Relaxed crystal structures

Li2O (Fddd), relaxed in r2SCAN:
{"group": "Fddd", "origin": 2, "cell": {"a": 9.134, "b": 2.884, "c": 7.556}, "sites": [["O", "8a", 0.125, 0.125, 0.125], ["Li", "16e", 0.4928, 0.125, 0.125]]}

Li2O (P-3), relaxed in r2SCAN:
{"group": "P-3", "cell": {"a": 5.079, "c": 3.118}, "sites": [["O", "1a", 0, 0, 0], ["O", "2d", "1/3", "2/3", 0.2763], ["Li", "6g", 0.298, 0.3714, 0.7595]]}

Li2O (P-6), relaxed in r2SCAN:
{"group": "P-6", "cell": {"a": 7.807, "c": 3.08}, "sites": [["Li", "1c", "1/3", "2/3", 0], ["Li", "1f", "2/3", "1/3", 0.5], ["Li", "3j", 0.4316, 0.0711, 0], ["Li", "3j", 0.165, 0.2795, 0], ["Li", "3k", 0.3984, 0.4465, 0.5], ["Li", "3k", 0.2144, 0.0927, 0.5], ["O", "3j", 0.4222, 0.3089, 0], ["O", "3k", 0.122, 0.4021, 0.5], ["O", "1a", 0, 0, 0]]}
